Relaxed structures: Pmc21 AlInN2(010) [wurtzite (10-10)] on Pnma BaCu2Se2(100)

5 cells of AlInN2(010) on 2 of BaCu2Se2(100), with [201] along [010]; the film is strained by +3.4% and −1.6% in the plane and −0.4% along its normal. The learned potential PET-MAD placed the film on the substrate, for up to three pairs of terminations. DFT then relaxed up to 6 Å on each side of the interface, with the rest of the substrate held and the rest of the film rigid, and the same atoms of each slab alone.

The interface (40 Al, 20 Ba, 40 Cu, 40 In, 80 N and 40 Se atoms), relaxed in r2SCAN+rVV10:
260
Lattice="-8.3507 0 0 -4.1754 -10.7516 0 0 0 60.48" pbc="T T F"
Se -9.396 -5.783 7.451
Se -5.22 -5.783 7.451
Ba -7.31 -3.663 8.284
Ba -3.134 -3.663 8.284
Ba -9.395 -8.702 8.562
Ba -5.22 -8.702 8.562
Se -7.307 -0.394 9.016
Se -3.131 -0.394 9.016
Cu -9.406 -5.797 9.88
Cu -5.231 -5.797 9.88
Cu -5.22 -1.178 10.081
Cu -1.044 -1.178 10.081
Se -7.307 -7.181 10.583
Se -3.132 -7.181 10.583
Se -9.395 -3.534 10.904
Se -5.219 -3.534 10.904
Cu -11.483 -9.634 11.168
Cu -7.307 -9.634 11.168
Cu -7.312 -4.864 11.477
Cu -3.137 -4.864 11.477
Se -9.396 -10.357 12.182
Se -5.221 -10.357 12.182
Ba -7.307 -1.906 12.993
Ba -3.131 -1.906 12.993
Ba -9.395 -7.282 13.156
Ba -5.219 -7.282 13.156
Se -7.307 -4.955 13.938
Se -3.131 -4.955 13.938
Cu -9.395 -10.286 14.713
Cu -5.219 -10.286 14.713
Cu -9.395 -4.179 14.928
Cu -5.219 -4.179 14.928
Se -11.482 -8.93 15.246
Se -7.307 -8.93 15.246
Se -5.219 -1.822 15.658
Se -1.044 -1.822 15.658
Cu -7.307 -6.573 15.975
Cu -3.131 -6.573 15.975
Cu -7.307 -0.466 16.191
Cu -3.131 -0.466 16.191
Se -9.395 -5.796 16.966
Se -5.219 -5.796 16.966
Ba -7.307 -3.469 17.748
Ba -3.131 -3.469 17.748
Ba -9.395 -8.845 17.911
Ba -5.219 -8.845 17.911
Se -7.307 -0.42 18.693
Se -3.131 -0.42 18.693
Cu -9.395 -5.842 19.468
Cu -5.219 -5.842 19.468
Cu -5.219 -1.197 19.684
Cu -1.044 -1.197 19.684
Se -7.307 -7.198 20.001
Se -3.131 -7.198 20.001
Se -9.395 -3.554 20.413
Se -5.219 -3.554 20.413
Cu -11.482 -9.554 20.731
Cu -7.307 -9.554 20.731
Cu -7.307 -4.91 20.946
Cu -3.131 -4.91 20.946
Se -9.395 -10.331 21.721
Se -5.219 -10.331 21.721
Ba -7.307 -1.906 22.503
Ba -3.131 -1.906 22.503
Ba -9.395 -7.282 22.666
Ba -5.219 -7.282 22.666
Se -7.307 -4.955 23.449
Se -3.131 -4.955 23.449
Cu -9.395 -10.286 24.223
Cu -5.219 -10.286 24.223
Cu -9.395 -4.179 24.439
Cu -5.219 -4.179 24.439
Se -11.482 -8.93 24.756
Se -7.307 -8.93 24.756
Se -5.219 -1.822 25.168
Se -1.044 -1.822 25.168
Cu -7.304 -0.523 25.322
Cu -7.283 -6.618 25.442
Cu -3.113 -6.58 25.539
Cu -3.138 -0.479 25.667
Se -9.298 -5.813 26.362
Se -5.297 -5.812 26.458
Ba -3.122 -3.647 27.273
Ba -7.371 -3.296 27.341
Ba -5.159 -8.961 27.487
Ba -9.35 -8.947 27.459
Se -3.123 -0.551 28.242
Se -2.959 -6.867 28.817
Cu -5.784 -5.787 28.886
Se -7.397 -0.27 29.215
Cu -5.23 -1.197 29.277
Cu -8.918 -6.125 29.533
Se -7.087 -7.616 29.73
Se -9.484 -3.829 29.749
Se -5.107 -3.534 29.789
Cu -7.587 -10.72 30.469
Cu -7.242 -4.272 30.51
Cu -10.452 -7.894 30.668
Cu -4.154 -6.371 30.666
Cu -8.777 -1.529 30.665
In -11.738 -10.377 32.171
In -2.462 -3.828 32.206
In -5.023 -1.778 32.169
N -7.913 -10.744 32.298
In -5.929 -8.146 32.265
In -8.396 -6.05 32.316
N -10.454 -8.634 32.373
N -1.189 -2.062 32.367
N -4.625 -6.457 32.455
N -7.124 -4.335 32.465
Al -8.848 -9.278 33.141
Al -2.135 -0.634 33.149
Al -3.005 -7.111 33.199
Al -5.497 -4.943 33.186
Al -7.984 -2.804 33.189
N -5.161 -9.864 33.267
N -10.205 -5.585 33.308
N -4.286 -3.453 33.275
N -6.785 -1.311 33.27
N -7.706 -7.773 33.35
N -9.329 -9.907 34.858
N -3.479 -7.747 34.904
N -5.992 -5.592 34.904
N -8.512 -3.426 34.896
N -2.658 -1.277 34.854
Al -4.633 -9.235 35.001
Al -7.149 -7.089 35.034
Al -9.661 -4.928 35.018
Al -3.802 -2.784 34.994
Al -6.3 -0.648 34.99
N -12.077 -10.732 35.835
N -5.399 -2.132 35.848
In -7.553 -10.335 35.942
N -6.232 -8.585 35.856
In -10.042 -8.198 35.942
N -8.75 -6.422 35.86
N -2.902 -4.268 35.858
In -6.721 -3.882 35.949
In -0.882 -1.721 35.945
In -4.205 -6.031 35.952
N -7.899 -10.729 38.041
In -11.729 -10.331 37.957
N -10.405 -8.578 38.041
In -5.883 -8.181 37.957
N -4.559 -6.428 38.041
In -8.388 -6.03 37.957
N -7.064 -4.278 38.041
In -2.543 -3.88 37.957
N -1.219 -2.127 38.041
In -5.048 -1.73 37.957
Al -8.813 -9.237 38.897
Al -2.968 -7.087 38.897
Al -5.473 -4.936 38.897
Al -7.978 -2.786 38.897
Al -2.133 -0.636 38.897
N -5.155 -9.88 39.045
N -7.66 -7.729 39.045
N -10.166 -5.579 39.045
N -4.32 -3.429 39.045
N -6.825 -1.278 39.045
N -9.329 -9.88 40.59
N -3.484 -7.73 40.59
N -5.989 -5.58 40.59
N -8.494 -3.429 40.59
N -2.649 -1.279 40.59
Al -4.637 -9.236 40.738
Al -7.142 -7.086 40.738
Al -9.647 -4.936 40.738
Al -3.802 -2.785 40.738
Al -6.307 -0.635 40.738
N -12.075 -10.729 41.593
N -6.23 -8.579 41.593
N -8.735 -6.429 41.593
N -2.89 -4.279 41.593
N -5.395 -2.128 41.593
In -7.552 -10.332 41.677
In -10.057 -8.181 41.677
In -4.211 -6.031 41.677
In -6.717 -3.881 41.677
In -0.871 -1.73 41.677
In -11.729 -10.331 43.694
In -5.883 -8.181 43.694
In -8.388 -6.03 43.694
In -2.543 -3.88 43.694
In -5.048 -1.73 43.694
N -7.899 -10.729 43.779
N -10.405 -8.578 43.779
N -4.559 -6.428 43.779
N -7.064 -4.278 43.779
N -1.219 -2.127 43.779
Al -8.813 -9.237 44.634
Al -2.968 -7.087 44.634
Al -5.473 -4.936 44.634
Al -7.978 -2.786 44.634
Al -2.133 -0.636 44.634
N -5.155 -9.88 44.782
N -7.66 -7.729 44.782
N -10.166 -5.579 44.782
N -4.32 -3.429 44.782
N -6.825 -1.278 44.782
N -9.329 -9.88 46.327
N -3.484 -7.73 46.327
N -5.989 -5.58 46.327
N -8.494 -3.429 46.327
N -2.649 -1.279 46.327
Al -4.637 -9.236 46.475
Al -7.142 -7.086 46.475
Al -9.647 -4.936 46.475
Al -3.802 -2.785 46.475
Al -6.307 -0.635 46.475
N -12.075 -10.729 47.33
N -6.23 -8.579 47.33
N -8.735 -6.429 47.33
N -2.89 -4.279 47.33
N -5.395 -2.128 47.33
In -7.552 -10.332 47.415
In -10.057 -8.181 47.415
In -4.211 -6.031 47.415
In -6.717 -3.881 47.415
In -0.871 -1.73 47.415
In -11.737 -10.349 49.437
In -5.891 -8.199 49.437
In -8.397 -6.049 49.437
In -2.551 -3.898 49.437
In -5.056 -1.748 49.437
N -7.911 -10.739 49.504
N -10.417 -8.588 49.504
N -4.571 -6.438 49.504
N -7.076 -4.288 49.504
N -1.231 -2.137 49.504
Al -8.812 -9.24 50.308
Al -2.966 -7.09 50.308
Al -5.471 -4.939 50.308
Al -7.977 -2.789 50.308
Al -2.131 -0.639 50.308
N -5.159 -9.894 50.519
N -7.665 -7.744 50.519
N -10.17 -5.594 50.519
N -4.324 -3.443 50.519
N -6.83 -1.293 50.519
N -9.319 -9.886 52.05
N -3.473 -7.736 52.05
N -5.979 -5.586 52.05
N -8.484 -3.436 52.05
N -2.638 -1.285 52.05
Al -4.625 -9.239 52.28
Al -7.13 -7.089 52.28
Al -9.635 -4.939 52.28
Al -3.789 -2.789 52.28
Al -6.295 -0.638 52.28
In -7.408 -10.184 52.881
In -9.913 -8.034 52.881
In -4.067 -5.883 52.881
In -6.573 -3.733 52.881
In -0.727 -1.583 52.881
N -12.041 -10.695 53.046
N -6.196 -8.545 53.046
N -8.701 -6.395 53.046
N -2.855 -4.245 53.046
N -5.36 -2.094 53.046

The strained slab of Pmc21 AlInN2(010) [wurtzite (10-10)] alone (40 Al, 40 In and 80 N atoms), relaxed in r2SCAN+rVV10:
160
Lattice="-8.3507 0 0 -4.1754 -10.7516 0 0 0 34.56" pbc="T T F"
N -7.879 -10.712 6.924
N -10.385 -8.562 6.924
N -4.539 -6.411 6.924
N -7.044 -4.261 6.924
N -1.199 -2.111 6.924
In -11.604 -10.206 7.06
In -5.758 -8.056 7.06
In -8.264 -5.905 7.06
In -2.418 -3.755 7.06
In -4.923 -1.605 7.06
Al -8.813 -9.257 7.675
Al -2.968 -7.107 7.675
Al -5.473 -4.957 7.675
Al -7.978 -2.806 7.675
Al -2.133 -0.656 7.675
N -5.157 -9.899 7.911
N -7.663 -7.749 7.911
N -10.168 -5.598 7.911
N -4.322 -3.448 7.911
N -6.827 -1.298 7.911
N -9.338 -9.906 9.449
N -3.492 -7.756 9.449
N -5.997 -5.605 9.449
N -8.503 -3.455 9.449
N -2.657 -1.305 9.449
Al -4.642 -9.248 9.645
Al -7.147 -7.098 9.645
Al -9.652 -4.948 9.645
Al -3.807 -2.798 9.645
Al -6.312 -0.647 9.645
N -12.092 -10.746 10.457
In -7.562 -10.36 10.518
N -6.246 -8.596 10.457
In -10.068 -8.21 10.517
N -8.752 -6.445 10.457
In -4.222 -6.06 10.517
N -2.906 -4.295 10.457
In -6.727 -3.909 10.517
N -5.411 -2.145 10.457
In -0.882 -1.759 10.517
N -7.904 -10.74 12.636
In -11.733 -10.342 12.552
N -10.409 -8.59 12.636
In -5.887 -8.192 12.552
N -4.564 -6.44 12.636
In -8.393 -6.042 12.552
N -7.069 -4.289 12.636
In -2.547 -3.892 12.552
N -1.223 -2.139 12.636
In -5.052 -1.741 12.552
Al -8.818 -9.249 13.492
Al -2.972 -7.098 13.492
Al -5.477 -4.948 13.492
Al -7.983 -2.798 13.492
Al -2.137 -0.647 13.492
N -5.16 -9.891 13.639
N -7.665 -7.741 13.639
N -10.17 -5.591 13.639
N -4.325 -3.44 13.639
N -6.83 -1.29 13.639
N -9.334 -9.892 15.185
N -3.488 -7.742 15.185
N -5.993 -5.591 15.185
N -8.498 -3.441 15.185
N -2.653 -1.291 15.185
Al -4.641 -9.248 15.332
Al -7.146 -7.098 15.332
Al -9.652 -4.947 15.332
Al -3.806 -2.797 15.332
Al -6.312 -0.647 15.332
N -12.08 -10.741 16.187
N -6.234 -8.591 16.187
N -8.74 -6.441 16.187
N -2.894 -4.29 16.187
N -5.399 -2.14 16.187
In -7.556 -10.343 16.272
In -10.061 -8.193 16.272
In -4.216 -6.043 16.272
In -6.721 -3.892 16.272
In -0.875 -1.742 16.272
In -11.733 -10.342 18.289
In -5.887 -8.192 18.289
In -8.393 -6.042 18.289
In -2.547 -3.892 18.289
In -5.052 -1.741 18.289
N -7.904 -10.74 18.373
N -10.409 -8.59 18.373
N -4.564 -6.44 18.373
N -7.069 -4.289 18.373
N -1.223 -2.139 18.373
Al -8.818 -9.249 19.229
Al -2.972 -7.098 19.229
Al -5.477 -4.948 19.229
Al -7.983 -2.798 19.229
Al -2.137 -0.647 19.229
N -5.16 -9.891 19.377
N -7.665 -7.741 19.377
N -10.17 -5.591 19.377
N -4.325 -3.44 19.377
N -6.83 -1.29 19.377
N -9.334 -9.892 20.922
N -3.488 -7.742 20.922
N -5.993 -5.591 20.922
N -8.498 -3.441 20.922
N -2.653 -1.291 20.922
Al -4.641 -9.248 21.07
Al -7.146 -7.098 21.07
Al -9.652 -4.947 21.07
Al -3.806 -2.797 21.07
Al -6.312 -0.647 21.07
N -12.08 -10.741 21.924
N -6.234 -8.591 21.924
N -8.74 -6.441 21.924
N -2.894 -4.29 21.924
N -5.399 -2.14 21.924
In -7.556 -10.343 22.009
In -10.061 -8.193 22.009
In -4.216 -6.043 22.009
In -6.721 -3.892 22.009
In -0.875 -1.742 22.009
In -11.741 -10.361 24.032
In -5.896 -8.211 24.032
In -8.401 -6.06 24.032
In -2.556 -3.91 24.032
In -5.061 -1.76 24.032
N -7.916 -10.75 24.099
N -10.421 -8.6 24.099
N -4.575 -6.45 24.099
N -7.081 -4.3 24.099
N -1.235 -2.149 24.099
Al -8.816 -9.252 24.902
Al -2.971 -7.101 24.902
Al -5.476 -4.951 24.902
Al -7.981 -2.801 24.902
Al -2.136 -0.65 24.902
N -5.164 -9.906 25.113
N -7.669 -7.756 25.113
N -10.174 -5.605 25.113
N -4.329 -3.455 25.113
N -6.834 -1.305 25.113
N -9.323 -9.898 26.645
N -3.478 -7.748 26.645
N -5.983 -5.598 26.645
N -8.488 -3.447 26.645
N -2.643 -1.297 26.645
Al -4.629 -9.251 26.875
Al -7.134 -7.101 26.875
Al -9.639 -4.951 26.875
Al -3.794 -2.8 26.875
Al -6.299 -0.65 26.875
In -7.412 -10.196 27.476
In -9.917 -8.045 27.476
In -4.072 -5.895 27.476
In -6.577 -3.745 27.476
In -0.731 -1.594 27.476
N -12.046 -10.707 27.64
N -6.2 -8.557 27.64
N -8.705 -6.407 27.64
N -2.86 -4.256 27.64
N -5.365 -2.106 27.64

The interface (40 Al, 20 Ba, 40 Cu, 40 In, 80 N and 40 Se atoms), relaxed in r2SCAN+rVV10:
260
Lattice="-8.3507 0 0 -4.1754 -10.7516 0 0 0 60.48" pbc="T T F"
Cu -9.395 -10.181 7.516
Cu -5.22 -10.181 7.516
Se -11.483 -9.019 7.61
Se -7.308 -9.019 7.61
Cu -9.4 -4.05 7.896
Cu -5.224 -4.05 7.896
Se -5.22 -1.803 8.078
Se -1.045 -1.803 8.078
Cu -7.307 -6.863 8.578
Cu -3.132 -6.863 8.578
Cu -7.308 -0.526 8.666
Cu -3.133 -0.526 8.666
Se -9.395 -5.876 9.248
Se -5.219 -5.876 9.248
Ba -7.31 -3.437 10.28
Ba -3.135 -3.437 10.28
Ba -9.395 -8.916 10.407
Ba -5.22 -8.916 10.407
Se -7.307 -0.421 11.188
Se -3.132 -0.421 11.188
Cu -9.398 -5.868 11.927
Cu -5.222 -5.868 11.927
Cu -5.219 -1.197 12.132
Cu -1.044 -1.197 12.132
Se -7.307 -7.198 12.449
Se -3.131 -7.198 12.449
Se -9.395 -3.554 12.861
Se -5.219 -3.554 12.861
Cu -11.482 -9.554 13.179
Cu -7.307 -9.554 13.179
Cu -7.307 -4.91 13.395
Cu -3.131 -4.91 13.395
Se -9.395 -10.331 14.169
Se -5.219 -10.331 14.169
Ba -7.307 -1.906 14.951
Ba -3.131 -1.906 14.951
Ba -9.395 -7.282 15.115
Ba -5.219 -7.282 15.115
Se -7.307 -4.955 15.897
Se -3.131 -4.955 15.897
Cu -9.395 -10.286 16.671
Cu -5.219 -10.286 16.671
Cu -9.395 -4.179 16.887
Cu -5.219 -4.179 16.887
Se -11.482 -8.93 17.205
Se -7.307 -8.93 17.205
Se -5.219 -1.822 17.617
Se -1.044 -1.822 17.617
Cu -7.307 -6.573 17.934
Cu -3.131 -6.573 17.934
Cu -7.307 -0.466 18.15
Cu -3.131 -0.466 18.15
Se -9.395 -5.796 18.925
Se -5.219 -5.796 18.925
Ba -7.307 -3.469 19.707
Ba -3.131 -3.469 19.707
Ba -9.395 -8.845 19.87
Ba -5.219 -8.845 19.87
Se -7.307 -0.42 20.652
Se -3.131 -0.42 20.652
Cu -9.395 -5.842 21.427
Cu -5.219 -5.842 21.427
Cu -5.219 -1.197 21.643
Cu -1.044 -1.197 21.643
Se -7.307 -7.198 21.96
Se -3.131 -7.198 21.96
Se -9.395 -3.554 22.372
Se -5.219 -3.554 22.372
Cu -11.482 -9.554 22.689
Cu -7.307 -9.554 22.689
Cu -7.307 -4.91 22.905
Cu -3.131 -4.91 22.905
Se -9.395 -10.331 23.68
Se -5.219 -10.331 23.68
Ba -7.307 -1.906 24.462
Ba -3.131 -1.906 24.462
Ba -9.344 -7.29 24.651
Ba -5.244 -7.289 24.713
Se -7.315 -4.979 25.641
Se -3.046 -4.97 25.58
Cu -5.383 -10.304 26.15
Cu -9.288 -10.24 26.19
Cu -5.155 -4.16 26.233
Cu -9.364 -3.949 26.315
Se -11.467 -8.917 26.366
Se -7.313 -9.011 26.933
Se -5.256 -1.898 26.978
Cu -7.309 -0.398 27.081
Se -0.984 -1.741 27.264
Cu -3.264 -0.642 27.611
Cu -6.672 -5.13 28.003
Cu -3.503 -7.788 28.335
Se -5.218 -6.576 29.313
Ba -3.095 -4.272 29.412
Se -8.286 -4.389 29.634
Ba -5.431 -9.863 29.812
Se -10.69 -9.35 29.755
Ba -8.27 -7.511 29.884
Ba -6.65 -1.734 29.889
Se -3.453 -1.267 30.051
N -6.996 -8.945 32.145
In -4.91 -6.325 32.14
N -3.622 -4.619 32.145
In -10.77 -8.536 32.248
N -9.468 -6.828 32.24
In -7.488 -4.255 32.216
N -0.326 -0.366 32.18
In -8.281 -10.684 32.29
N -6.209 -2.526 32.284
In -1.658 -2.031 32.295
Al -10.424 -5.35 33.02
Al -4.594 -3.193 33.05
Al -5.434 -9.63 33.078
Al -7.91 -7.502 33.106
Al -7.122 -1.048 33.117
N -4.279 -8.111 33.19
N -6.736 -5.994 33.204
N -9.296 -3.816 33.239
N -10.118 -10.306 33.282
N -3.46 -1.69 33.344
N -5.938 -10.282 34.788
N -8.426 -8.15 34.807
N -2.596 -5.98 34.76
N -5.095 -3.85 34.782
N -7.623 -1.682 34.824
Al -3.754 -7.467 34.919
Al -6.245 -5.336 34.93
Al -9.595 -9.638 34.969
Al -8.766 -3.186 34.956
Al -2.92 -1.034 34.998
N -11.198 -8.955 35.782
N -5.342 -6.822 35.784
N -7.848 -4.682 35.777
N -2 -2.526 35.812
N -4.517 -0.367 35.819
In -12.504 -10.72 35.877
In -6.647 -8.577 35.881
In -9.177 -6.432 35.856
In -3.317 -4.284 35.855
In -5.818 -2.144 35.856
In -8.327 -10.722 37.889
In -10.832 -8.572 37.889
In -4.987 -6.421 37.889
In -7.492 -4.271 37.889
In -1.646 -2.121 37.889
N -7.003 -8.969 37.973
N -9.508 -6.819 37.973
N -3.663 -4.669 37.973
N -6.168 -2.518 37.973
N -0.323 -0.368 37.973
Al -5.412 -9.628 38.829
Al -7.917 -7.478 38.829
Al -2.071 -5.327 38.829
Al -4.577 -3.177 38.829
Al -7.082 -1.027 38.829
N -10.104 -10.271 38.977
N -4.259 -8.12 38.977
N -6.764 -5.97 38.977
N -9.269 -3.82 38.977
N -3.424 -1.67 38.977
N -5.928 -10.271 40.522
N -8.433 -8.121 40.522
N -2.587 -5.971 40.522
N -5.093 -3.82 40.522
N -7.598 -1.67 40.522
Al -9.586 -9.627 40.67
Al -3.741 -7.477 40.67
Al -6.246 -5.327 40.67
Al -8.751 -3.176 40.67
Al -2.906 -1.026 40.67
N -11.179 -8.97 41.524
N -5.334 -6.82 41.524
N -7.839 -4.67 41.524
N -1.994 -2.519 41.524
N -4.499 -0.369 41.524
In -12.501 -10.723 41.609
In -6.655 -8.572 41.609
In -9.161 -6.422 41.609
In -3.315 -4.272 41.609
In -5.82 -2.121 41.609
In -8.327 -10.722 43.626
In -10.832 -8.572 43.626
In -4.987 -6.421 43.626
In -7.492 -4.271 43.626
In -1.646 -2.121 43.626
N -7.003 -8.969 43.71
N -9.508 -6.819 43.71
N -3.663 -4.669 43.71
N -6.168 -2.518 43.71
N -0.323 -0.368 43.71
Al -5.412 -9.628 44.566
Al -7.917 -7.478 44.566
Al -2.071 -5.327 44.566
Al -4.577 -3.177 44.566
Al -7.082 -1.027 44.566
N -10.104 -10.271 44.714
N -4.259 -8.12 44.714
N -6.764 -5.97 44.714
N -9.269 -3.82 44.714
N -3.424 -1.67 44.714
N -5.928 -10.271 46.259
N -8.433 -8.121 46.259
N -2.587 -5.971 46.259
N -5.093 -3.82 46.259
N -7.598 -1.67 46.259
Al -9.586 -9.627 46.407
Al -3.741 -7.477 46.407
Al -6.246 -5.327 46.407
Al -8.751 -3.176 46.407
Al -2.906 -1.026 46.407
In -12.501 -10.723 47.346
N -11.179 -8.97 47.261
In -6.655 -8.572 47.346
N -5.334 -6.82 47.261
In -9.161 -6.422 47.346
N -7.839 -4.67 47.261
In -3.315 -4.272 47.346
N -1.994 -2.519 47.261
In -5.82 -2.121 47.346
N -4.499 -0.369 47.261
In -8.335 -10.74 49.369
N -7.015 -8.979 49.436
In -10.841 -8.59 49.369
N -9.52 -6.829 49.436
In -4.995 -6.44 49.369
N -3.675 -4.679 49.436
In -7.5 -4.289 49.369
N -6.18 -2.529 49.436
In -1.655 -2.139 49.369
N -0.335 -0.378 49.436
Al -5.41 -9.631 50.239
Al -7.916 -7.481 50.239
Al -2.07 -5.33 50.239
Al -4.575 -3.18 50.239
Al -7.08 -1.03 50.239
N -10.109 -10.285 50.45
N -4.263 -8.135 50.45
N -6.768 -5.985 50.45
N -9.274 -3.834 50.45
N -3.428 -1.684 50.45
N -5.917 -10.277 51.982
N -8.422 -8.127 51.982
N -2.577 -5.977 51.982
N -5.082 -3.826 51.982
N -7.587 -1.676 51.982
Al -9.574 -9.63 52.212
Al -3.728 -7.48 52.212
Al -6.234 -5.33 52.212
Al -8.739 -3.18 52.212
Al -2.893 -1.029 52.212
In -12.357 -10.575 52.813
In -6.511 -8.425 52.813
In -9.017 -6.274 52.813
In -3.171 -4.124 52.813
In -5.676 -1.974 52.813
N -11.145 -8.936 52.977
N -5.299 -6.786 52.977
N -7.805 -4.636 52.977
N -1.959 -2.485 52.977
N -4.464 -0.335 52.977
